Relaxed structures: Aea2 Si2CN4(100) on Pm-3m Ca3BiN(110)

2 cells of Si2CN4(100) on 2 of Ca3BiN(110), with [001] along [001]; the film is strained by +0.9% and −1.0% in the plane and +0.7% along its normal. The learned potential PET-MAD placed the film on the substrate, for up to three pairs of terminations. DFT then relaxed up to 6 Å on each side of the interface, with the rest of the substrate held and the rest of the film rigid, and the same atoms of each slab alone.

The interface (14 Bi, 14 C, 42 Ca, 70 N and 28 Si atoms), relaxed in r2SCAN+rVV10:
168
Lattice="4.8769 0 0 0 13.794 0 0 0 56" pbc="T T F"
Ca 2.435 5.337 7.004
Ca 2.435 12.234 7.004
Ca 0.001 3.282 8.323
Ca 0.001 10.179 8.323
N 2.434 3.603 8.363
Bi 4.875 6.813 8.357
N 2.434 10.5 8.363
Bi 4.875 13.71 8.357
Ca 2.44 1.623 9.886
Ca 2.44 8.52 9.886
Ca 2.439 5.089 10.194
Ca 2.439 11.986 10.194
Ca 0.001 0.014 11.777
N 2.437 0.005 11.795
Bi 4.874 3.398 11.793
Ca 0.001 6.911 11.777
N 2.437 6.902 11.795
Bi 4.874 10.295 11.793
Ca 2.438 1.724 13.485
Ca 2.438 5.173 13.485
Ca 2.438 8.621 13.485
Ca 2.438 12.07 13.485
Bi 0 0 15.209
Ca 0 3.449 15.209
N 2.438 3.449 15.209
Bi 0 6.897 15.209
Ca 0 10.346 15.209
N 2.438 10.346 15.209
Ca 2.438 1.724 16.934
Ca 2.438 5.173 16.934
Ca 2.438 8.621 16.934
Ca 2.438 12.07 16.934
Ca 0 0 18.658
N 2.438 0 18.658
Bi 0 3.449 18.658
Ca 0 6.897 18.658
N 2.438 6.897 18.658
Bi 0 10.346 18.658
Ca 2.438 1.724 20.382
Ca 2.438 5.173 20.382
Ca 2.438 8.621 20.382
Ca 2.438 12.07 20.382
Bi 0 0 22.106
Ca 0 3.449 22.106
N 2.438 3.449 22.106
Bi 0 6.897 22.106
Ca 0 10.346 22.106
N 2.438 10.346 22.106
Ca 2.438 1.724 23.831
Ca 2.438 5.173 23.831
Ca 2.438 8.621 23.831
Ca 2.438 12.07 23.831
N 2.508 0.009 25.525
N 2.365 6.906 25.537
Ca 4.808 6.873 25.503
Ca 0.066 13.779 25.474
Bi 4.822 3.482 25.612
Bi 0.055 10.384 25.613
Ca 2.472 1.659 27.149
Ca 2.401 8.546 27.168
Ca 2.167 5.296 27.408
Ca 2.7 12.221 27.36
Bi 0.217 0.209 28.644
Bi 4.648 7.114 28.693
Ca 4.399 3.536 29.416
Ca 0.581 10.549 29.352
N 1.709 4.037 29.794
N 2.992 10.875 29.885
Ca 1.797 6.291 30.796
Ca 3.233 13.131 30.854
Si 1.992 3.463 31.369
Si 3.543 10.334 31.411
N 3.65 3.587 31.604
N 0.342 10.579 31.569
N 1.542 1.805 31.818
N 3.186 8.649 31.908
C 1.184 0.681 32.026
C 3.688 7.57 32.128
N 0.858 13.285 32.086
N 4.04 6.398 32.175
N 1.121 4.518 32.644
Si 4.262 4.698 32.638
Si 1.155 11.589 32.592
N 2.881 11.382 32.71
N 3.426 4.598 34.175
Si 1.736 4.9 34.219
N 0.558 11.506 34.197
Si 3.738 11.814 34.202
N 3.432 13.5 34.312
N 1.47 6.568 34.445
C 3.654 0.829 34.713
C 1.348 7.736 34.726
N 1.181 8.903 34.975
N 3.821 1.961 35.081
Si 1.426 10.543 35.346
Si 4.058 3.616 35.4
N 0.867 4.006 35.466
N 3.102 10.919 35.515
N 3.203 3.99 36.878
N 0.765 10.887 36.878
Si 1.524 3.626 37.004
Si 3.963 10.523 37.004
N 1.268 1.994 37.309
N 3.706 8.891 37.309
C 1.278 0.828 37.559
C 3.716 7.725 37.559
N 3.695 6.556 37.804
N 1.257 13.453 37.804
Si 3.962 4.925 38.109
Si 1.523 11.822 38.109
N 0.762 4.558 38.24
N 3.201 11.455 38.24
N 3.204 4.561 39.619
N 0.765 11.458 39.619
Si 1.526 4.923 39.748
Si 3.965 11.82 39.748
N 1.271 6.555 40.058
N 3.71 13.452 40.058
C 3.729 0.826 40.303
C 1.29 7.723 40.303
N 3.715 1.991 40.56
N 1.276 8.887 40.56
Si 3.964 3.627 40.853
Si 1.526 10.524 40.853
N 0.768 3.982 40.974
N 3.206 10.879 40.974
N 3.203 3.99 42.361
N 0.765 10.887 42.361
Si 1.524 3.626 42.486
Si 3.963 10.523 42.486
N 1.268 1.994 42.791
N 3.706 8.891 42.791
C 1.278 0.828 43.041
C 3.716 7.725 43.041
N 3.695 6.556 43.286
N 1.257 13.453 43.286
Si 3.962 4.925 43.591
Si 1.523 11.822 43.591
N 0.762 4.558 43.722
N 3.201 11.455 43.722
N 3.191 4.518 45.079
N 0.753 11.415 45.079
Si 1.521 4.924 45.231
Si 3.959 11.821 45.231
N 1.3 6.581 45.565
N 3.738 13.478 45.565
C 3.734 0.837 45.902
C 1.296 7.734 45.902
N 3.673 1.989 46.254
N 1.234 8.886 46.254
Si 3.949 3.655 46.374
Si 1.511 10.552 46.374
N 0.76 4.001 46.47
N 3.198 10.898 46.47
N 3.177 4.297 47.812
N 0.739 11.194 47.812
Si 1.485 4.013 48.082
Si 3.923 10.91 48.082
Si 4.128 5.459 48.61
Si 1.689 12.356 48.61
N 0.926 0.034 48.739
C 1.196 1.23 48.707
N 1.356 2.405 48.679
N 3.364 6.931 48.739
C 3.634 8.127 48.707
N 3.795 9.302 48.679
N 0.762 5.151 49.055
N 3.2 12.048 49.055

The strained slab of Aea2 Si2CN4(100) alone (14 C, 56 N and 28 Si atoms), relaxed in r2SCAN+rVV10:
98
Lattice="4.8769 0 0 0 13.794 0 0 0 30.72" pbc="T T F"
N 3.197 3.454 6.597
N 0.758 10.351 6.596
N 0.952 1.651 6.85
N 3.39 8.548 6.85
C 1.189 0.454 6.923
C 3.628 7.351 6.923
Si 1.685 3.126 7.023
N 3.793 6.172 6.973
Si 4.123 10.023 7.023
N 1.354 13.069 6.973
Si 3.924 4.573 7.586
Si 1.485 11.47 7.586
N 0.741 4.271 7.857
N 3.179 11.168 7.857
N 3.2 4.582 9.196
N 0.761 11.479 9.196
Si 1.512 4.926 9.289
Si 3.95 11.823 9.289
N 1.216 6.591 9.392
N 3.655 13.488 9.392
C 3.727 0.846 9.754
C 1.288 7.743 9.754
N 3.744 2.001 10.093
N 1.306 8.898 10.093
Si 3.959 3.657 10.435
Si 1.521 10.554 10.435
N 0.755 4.063 10.584
N 3.193 10.96 10.584
N 3.201 4.016 11.947
N 0.763 10.913 11.947
Si 1.522 3.652 12.073
Si 3.961 10.549 12.073
N 1.266 2.02 12.377
N 3.704 8.917 12.377
C 1.276 0.854 12.627
C 3.714 7.751 12.627
N 3.694 6.582 12.873
N 1.255 13.479 12.873
Si 3.96 4.951 13.178
Si 1.521 11.848 13.178
N 0.761 4.584 13.309
N 3.199 11.481 13.309
N 3.202 4.587 14.687
N 0.763 11.484 14.687
Si 1.525 4.948 14.816
Si 3.963 11.845 14.816
N 1.27 6.58 15.127
N 3.708 13.477 15.127
C 3.727 0.852 15.372
C 1.288 7.749 15.372
N 3.713 2.016 15.629
N 1.274 8.913 15.629
Si 3.962 3.652 15.922
Si 1.524 10.549 15.922
N 0.766 4.007 16.043
N 3.204 10.904 16.043
N 3.201 4.016 17.429
N 0.763 10.913 17.429
Si 1.522 3.652 17.555
Si 3.961 10.549 17.555
N 1.266 2.02 17.86
N 3.704 8.917 17.86
C 1.276 0.854 18.11
C 3.714 7.751 18.11
N 3.694 6.582 18.355
N 1.255 13.479 18.355
Si 3.96 4.951 18.66
Si 1.521 11.848 18.66
N 0.761 4.584 18.791
N 3.199 11.481 18.791
N 3.189 4.544 20.148
N 0.751 11.441 20.148
Si 1.519 4.95 20.299
Si 3.957 11.847 20.299
N 1.298 6.606 20.634
N 3.736 13.504 20.634
C 3.733 0.863 20.97
C 1.294 7.76 20.97
N 3.671 2.015 21.323
N 1.233 8.912 21.323
Si 3.948 3.68 21.443
Si 1.509 10.577 21.443
N 0.758 4.027 21.539
N 3.196 10.924 21.539
N 3.175 4.323 22.88
N 0.737 11.22 22.88
Si 1.483 4.039 23.151
Si 3.921 10.936 23.151
N 1.355 2.431 23.748
Si 4.126 5.485 23.679
N 3.793 9.328 23.748
Si 1.687 12.382 23.679
N 0.924 0.06 23.808
C 1.194 1.255 23.776
N 3.362 6.957 23.808
C 3.633 8.152 23.776
N 0.76 5.177 24.124
N 3.199 12.074 24.124
